Relaxed surfaces of Rb3Cr7O12 (C2/m)

Miller indices refer to the conventional cell with roughly a = 17.7 Å, b = 3.0 Å, c = 9.9 Å, beta = 95.5°. A slab's termination, or an adsorbate's site, needn't be the most stable one. Unless it was free, the lattice is the bulk crystal's, which may come from another functional.

A (001) slab with CO added as an adsorbate (CCr14O25Rb6, net moment 18 μB), relaxed in RPBE with the first 29 atoms held:
46
Lattice="6.148 0 0 -1.537 8.954 0 0 0 25.9973" pbc="T T F"
Rb 4.615 8.707 6.304
O 0 4.525 7.659
O 3.075 4.529 7.664
O -0.003 7.102 7.724
O 3.078 7.104 7.723
Cr 1.537 5.714 7.881
Cr 4.611 5.663 7.917
Rb 4.602 2.411 8.972
Rb 1.542 2.465 8.953
Cr 0.006 7.625 9.592
Cr 3.069 7.624 9.592
O 4.611 8.867 9.642
O 1.537 8.864 9.698
O 1.537 6.114 9.824
O 4.611 6.111 9.837
O -0.001 3.674 11.056
O 3.075 3.674 11.054
Cr 0 5.638 11.243
Cr 3.074 5.638 11.242
O -0.001 7.646 11.63
O 3.075 7.646 11.629
Cr 0.001 0.003 11.741
Cr 1.536 8.951 11.756
O 1.538 1.308 11.868
O 4.61 1.308 11.868
Cr 1.537 3.316 12.254
Cr 4.611 3.316 12.255
O 1.538 5.28 12.442
O 4.61 5.279 12.443
O 3.073 2.829 13.643
O 0 2.843 13.701
O -0.001 0.091 13.796
O 3.074 0.088 13.849
Cr 1.522 1.331 13.898
Cr 4.626 1.335 13.898
Rb -0.001 6.455 14.541
Rb 3.085 6.576 14.513
Cr 3.074 3.282 15.542
O 1.551 1.842 15.77
O 4.595 1.839 15.772
Cr -0.001 3.2 15.79
O 1.556 4.437 15.797
O 4.592 4.432 15.791
Rb 3.066 0.262 17.251
C 0.003 3.334 17.755
O 0.008 3.461 18.908

A (001) slab with CO added as an adsorbate (CCr14O25Rb6, net moment 18 μB), relaxed in RPBE with the first 29 atoms held:
46
Lattice="6.148 0 0 -1.537 8.954 0 0 0 25.9973" pbc="T T F"
Rb 4.615 8.707 6.304
O 0 4.525 7.659
O 3.075 4.529 7.664
O -0.003 7.102 7.724
O 3.078 7.104 7.723
Cr 1.537 5.714 7.881
Cr 4.611 5.663 7.917
Rb 4.602 2.411 8.972
Rb 1.542 2.465 8.953
Cr 0.006 7.625 9.592
Cr 3.069 7.624 9.592
O 4.611 8.867 9.642
O 1.537 8.864 9.698
O 1.537 6.114 9.824
O 4.611 6.111 9.837
O -0.001 3.674 11.056
O 3.075 3.674 11.054
Cr 0 5.638 11.243
Cr 3.074 5.638 11.242
O -0.001 7.646 11.63
O 3.075 7.646 11.629
Cr 0.001 0.003 11.741
Cr 1.536 8.951 11.756
O 1.538 1.308 11.868
O 4.61 1.308 11.868
Cr 1.537 3.316 12.254
Cr 4.611 3.316 12.255
O 1.538 5.28 12.442
O 4.61 5.279 12.443
O 0.001 2.821 13.655
O 3.074 2.849 13.692
O 0 0.089 13.795
O 3.074 0.086 13.85
Cr 1.541 1.332 13.899
Cr 4.608 1.331 13.899
Rb -0.009 6.526 14.522
Rb 3.079 6.493 14.523
Cr 0.001 3.219 15.572
Cr 3.076 3.233 15.747
O 1.539 1.832 15.778
O 4.612 1.832 15.778
O 1.508 4.436 15.77
O 4.642 4.431 15.763
Rb 3.078 0.157 17.174
C 3.08 3.635 17.689
O 3.083 4.055 18.77

A (001) slab with CO added as an adsorbate (CCr14O25Rb6, net moment 11.7 μB), relaxed in RPBE with the first 29 atoms held:
46
Lattice="6.148 0 0 -1.537 8.954 0 0 0 25.9973" pbc="T T F"
Rb 4.615 8.707 6.304
O 0 4.525 7.659
O 3.075 4.529 7.664
O -0.003 7.102 7.724
O 3.078 7.104 7.723
Cr 1.537 5.714 7.881
Cr 4.611 5.663 7.917
Rb 4.602 2.411 8.972
Rb 1.542 2.465 8.953
Cr 0.006 7.625 9.592
Cr 3.069 7.624 9.592
O 4.611 8.867 9.642
O 1.537 8.864 9.698
O 1.537 6.114 9.824
O 4.611 6.111 9.837
O -0.001 3.674 11.056
O 3.075 3.674 11.054
Cr 0 5.638 11.243
Cr 3.074 5.638 11.242
O -0.001 7.646 11.63
O 3.075 7.646 11.629
Cr 0.001 0.003 11.741
Cr 1.536 8.951 11.756
O 1.538 1.308 11.868
O 4.61 1.308 11.868
Cr 1.537 3.316 12.254
Cr 4.611 3.316 12.255
O 1.538 5.28 12.442
O 4.61 5.279 12.443
O 0 2.833 13.672
O 3.074 2.835 13.657
O 0 0.085 13.797
O 3.074 0.083 13.843
Cr 1.533 1.319 13.905
Cr 4.615 1.321 13.904
Rb 3.081 6.568 14.545
Rb -0.004 6.517 14.562
Cr -0.002 3.232 15.606
Cr 3.072 3.286 15.566
O 1.542 1.857 15.771
O 4.604 1.855 15.771
O 1.538 4.417 15.81
O 4.609 4.413 15.807
Rb 3.085 0.374 17.418
C 3.033 7.335 19.83
O 3.351 6.611 20.663

A (001) slab with H2O added as an adsorbate (Cr14H2O25Rb6, net moment 18 μB), relaxed in RPBE with the first 29 atoms held:
47
Lattice="6.148 0 0 -1.537 8.954 0 0 0 25.9973" pbc="T T F"
Rb 4.615 8.707 6.304
O 0 4.525 7.659
O 3.075 4.529 7.664
O -0.003 7.102 7.724
O 3.078 7.104 7.723
Cr 1.537 5.714 7.881
Cr 4.611 5.663 7.917
Rb 4.602 2.411 8.972
Rb 1.542 2.465 8.953
Cr 0.006 7.625 9.592
Cr 3.069 7.624 9.592
O 4.611 8.867 9.642
O 1.537 8.864 9.698
O 1.537 6.114 9.824
O 4.611 6.111 9.837
O -0.001 3.674 11.056
O 3.075 3.674 11.054
Cr 0 5.638 11.243
Cr 3.074 5.638 11.242
O -0.001 7.646 11.63
O 3.075 7.646 11.629
Cr 0.001 0.003 11.741
Cr 1.536 8.951 11.756
O 1.538 1.308 11.868
O 4.61 1.308 11.868
Cr 1.537 3.316 12.254
Cr 4.611 3.316 12.255
O 1.538 5.28 12.442
O 4.61 5.279 12.443
O 0.001 2.837 13.686
O 3.069 2.836 13.664
O 0.001 0.084 13.792
O 3.075 0.081 13.831
Cr 1.534 1.318 13.905
Cr 4.616 1.317 13.897
Rb 3.094 6.607 14.504
Rb 0.005 6.493 14.594
Cr -0.009 3.187 15.638
Cr 3.104 3.235 15.588
O 1.547 1.828 15.773
O 4.607 1.825 15.772
O 1.541 4.398 15.917
O 4.609 4.381 15.875
H 1.796 5.509 16.926
Rb 3.068 0.269 17.417
O 2.071 6.342 17.509
H 2.92 6.047 17.876

A (001) slab with H2O added as an adsorbate (Cr14H2O25Rb6, net moment 18 μB), relaxed in RPBE with the first 29 atoms held:
47
Lattice="6.148 0 0 -1.537 8.954 0 0 0 25.9973" pbc="T T F"
Rb 4.615 8.707 6.304
O 0 4.525 7.659
O 3.075 4.529 7.664
O -0.003 7.102 7.724
O 3.078 7.104 7.723
Cr 1.537 5.714 7.881
Cr 4.611 5.663 7.917
Rb 4.602 2.411 8.972
Rb 1.542 2.465 8.953
Cr 0.006 7.625 9.592
Cr 3.069 7.624 9.592
O 4.611 8.867 9.642
O 1.537 8.864 9.698
O 1.537 6.114 9.824
O 4.611 6.111 9.837
O -0.001 3.674 11.056
O 3.075 3.674 11.054
Cr 0 5.638 11.243
Cr 3.074 5.638 11.242
O -0.001 7.646 11.63
O 3.075 7.646 11.629
Cr 0.001 0.003 11.741
Cr 1.536 8.951 11.756
O 1.538 1.308 11.868
O 4.61 1.308 11.868
Cr 1.537 3.316 12.254
Cr 4.611 3.316 12.255
O 1.538 5.28 12.442
O 4.61 5.279 12.443
O -0.004 2.837 13.683
O 3.078 2.842 13.668
O 0.001 0.088 13.788
O 3.072 0.082 13.846
Cr 1.53 1.321 13.897
Cr 4.615 1.324 13.905
Rb 0.002 6.513 14.55
Rb 3.084 6.558 14.534
Cr 0.008 3.194 15.634
Cr 3.041 3.243 15.599
O 1.544 1.832 15.772
O 4.597 1.835 15.773
O 1.53 4.388 15.853
O 4.608 4.405 15.929
H 4.615 5.619 16.858
Rb 3.086 0.075 17.17
O 4.62 6.548 17.358
H 4.638 6.297 18.293

A (001) slab with H2O added as an adsorbate (Cr14H2O25Rb6, net moment 18 μB), relaxed in RPBE with the first 29 atoms held:
47
Lattice="6.148 0 0 -1.537 8.954 0 0 0 25.9973" pbc="T T F"
Rb 4.615 8.707 6.304
O 0 4.525 7.659
O 3.075 4.529 7.664
O -0.003 7.102 7.724
O 3.078 7.104 7.723
Cr 1.537 5.714 7.881
Cr 4.611 5.663 7.917
Rb 4.602 2.411 8.972
Rb 1.542 2.465 8.953
Cr 0.006 7.625 9.592
Cr 3.069 7.624 9.592
O 4.611 8.867 9.642
O 1.537 8.864 9.698
O 1.537 6.114 9.824
O 4.611 6.111 9.837
O -0.001 3.674 11.056
O 3.075 3.674 11.054
Cr 0 5.638 11.243
Cr 3.074 5.638 11.242
O -0.001 7.646 11.63
O 3.075 7.646 11.629
Cr 0.001 0.003 11.741
Cr 1.536 8.951 11.756
O 1.538 1.308 11.868
O 4.61 1.308 11.868
Cr 1.537 3.316 12.254
Cr 4.611 3.316 12.255
O 1.538 5.28 12.442
O 4.61 5.279 12.443
O 0.005 2.83 13.668
O 3.07 2.83 13.669
O -0.001 0.082 13.798
O 3.072 0.082 13.817
Cr 1.535 1.312 13.899
Cr 4.608 1.318 13.898
Rb -0.001 6.555 14.56
Rb 3.072 6.56 14.571
Cr -0.02 3.262 15.594
Cr 3.06 3.262 15.594
O 1.528 1.823 15.793
O 4.605 1.859 15.758
O 1.531 4.413 15.828
O 4.605 4.421 15.839
H 1.53 0.931 16.921
H -0.01 8.357 17.503
O 1.53 0.319 17.821
Rb 4.602 0.765 18.112
